Relaxed surfaces of SiSSe (Ima2)

Miller indices refer to the conventional cell with roughly a = 5.7 Å, b = 9.6 Å, c = 5.8 Å. A slab's termination, or an adsorbate's site, needn't be the most stable one. Unless it was free, the lattice is the bulk crystal's, which may come from another functional.

A (011) slab (6 S, 6 Se and 6 Si atoms), relaxed in r2SCAN+rVV10 with the first 6 atoms held:
18
Lattice="5.6697 0 0 2.8348 5.6526 0 0 0 27.0944" pbc="T T F"
Se 1.417 0.612 11.9
Se 7.087 4.12 13.165
Si 2.835 0.185 13.626
Si 5.67 0.185 13.626
S 4.252 1.722 14.088
S 4.252 5.5 15.195
Se 4.252 3.254 6.908
Se 1.417 1.139 8.205
Si 2.836 2.861 8.64
Si 5.668 2.861 8.64
S 7.087 4.409 9.063
S 4.252 2.558 10.215
Se 7.087 3.551 16.862
Se 4.252 1.486 18.34
Si 2.832 3.241 18.618
Si 5.673 3.241 18.618
S 4.252 4.805 18.96
S 7.087 3.035 20.202

A (010) slab (6 S, 6 Se and 6 Si atoms), relaxed in r2SCAN+rVV10:
18
Lattice="5.6697 0 0 0 5.7479 0 0 0 26.1247" pbc="T T F"
Se 4.252 4.575 6.839
S 1.417 1.198 7.125
Si 0.001 5.742 8.175
Si 2.833 5.742 8.175
S 4.252 1.125 9.314
Se 1.417 4.438 9.388
Se 1.417 1.562 11.813
S 4.252 4.006 11.974
Si 0 2.828 13.062
Si 2.835 2.828 13.062
S 1.417 4.006 14.151
Se 4.252 1.562 14.312
Se 4.252 4.438 16.737
S 1.417 1.125 16.811
Si 2.836 5.742 17.949
Si 5.668 5.742 17.949
S 4.252 1.198 19
Se 1.417 4.575 19.286

A (001) slab (10 S, 10 Se and 10 Si atoms), relaxed in r2SCAN+rVV10 with the first 10 atoms held:
30
Lattice="5.6697 0 0 0 9.7349 0 0 0 27.845" pbc="T T F"
S 1.417 3.779 12.273
S 4.252 5.956 12.273
Se 4.252 1.245 12.698
Se 1.417 8.49 12.698
Si 0 0 13.967
Si 2.835 0 13.967
S 1.417 1.088 15.147
S 4.252 8.647 15.147
Se 4.252 3.623 15.572
Se 1.417 6.112 15.572
Se 4.252 1.252 6.86
Se 1.417 8.483 6.86
Si 0 0 8.119
Si 2.835 0 8.119
S 1.417 1.094 9.292
S 4.252 8.641 9.292
Se 4.252 3.631 9.818
Se 1.417 6.104 9.818
Si 0 4.867 11.096
Si 2.835 4.867 11.096
Si 0 4.867 16.842
Si 2.835 4.867 16.842
S 1.417 3.786 18.023
S 4.252 5.949 18.023
Se 4.252 1.286 18.572
Se 1.417 8.449 18.572
Si 0 0 19.806
Si 2.835 0 19.806
S 1.417 1.09 20.971
S 4.252 8.645 20.971

A (021) slab (12 S, 12 Se and 12 Si atoms), relaxed in r2SCAN+rVV10 with the first 14 atoms held:
36
Lattice="5.6697 0 0 0 15.064 0 0 0 26.5496" pbc="T T F"
Se 4.252 8.598 10.665
S 1.417 14.298 12.171
Si 0 8.762 12.435
Si 2.835 8.762 12.435
S 1.417 10.366 12.367
Se 1.417 3.259 12.522
Se 1.417 6.989 12.565
S 4.252 8.959 14.028
S 4.252 5.027 14.224
Si 0 3.423 14.292
Si 2.835 3.423 14.292
Se 4.252 1.65 14.422
Se 4.252 12.984 14.379
S 1.417 3.62 15.885
Se 4.252 4.757 7.006
Se 1.417 2.84 8.716
Si 0.001 4.62 8.774
Si 2.834 4.62 8.774
Se 1.417 14.054 8.801
S 1.417 6.215 8.859
S 4.252 4.592 10.377
S 4.252 0.691 10.521
Si 0 14.152 10.573
Si 2.835 14.152 10.573
Se 4.252 12.376 10.664
S 1.417 14.818 15.98
Si 2.837 13.226 16.145
Si 5.668 13.226 16.145
Se 1.417 7.618 16.212
Se 1.417 11.472 16.432
S 4.252 13.523 17.714
S 4.252 9.445 17.828
Si 0.002 7.851 17.978
Si 2.833 7.851 17.978
Se 4.252 6.098 18.266
S 1.417 8.13 19.55

A (031) slab (10 S, 10 Se and 10 Si atoms), relaxed in r2SCAN+rVV10 with the first 10 atoms held:
30
Lattice="5.6697 0 0 2.8348 9.901 0 0 0 28.4389" pbc="T T F"
Se 7.087 8.281 11.944
Se 1.417 4.609 12.602
S 1.417 0.59 13.012
S 4.252 6.665 13.942
Si 2.835 5.103 14.31
Si 5.67 5.103 14.31
Se 4.252 3.385 14.77
Se 7.087 9.615 15.427
S 7.087 5.595 15.837
S 1.417 1.77 16.768
Se 4.252 4.966 6.926
S 7.087 6.765 8.46
Si 2.834 5.184 8.686
Si 5.67 5.184 8.686
Se 1.417 3.425 8.974
Se 4.252 9.539 9.765
S 4.252 5.479 10.262
S 4.252 1.654 11.095
Si 2.835 0.098 11.482
Si 5.669 0.098 11.482
Si 2.837 0.212 17.145
Si 5.667 0.212 17.145
Se 4.252 8.419 17.681
Se 4.252 4.637 18.245
S 4.252 0.712 18.661
S 7.087 6.724 19.5
Si 2.836 5.185 19.94
Si 5.668 5.185 19.94
Se 1.417 3.515 20.546
S 4.252 5.747 21.435
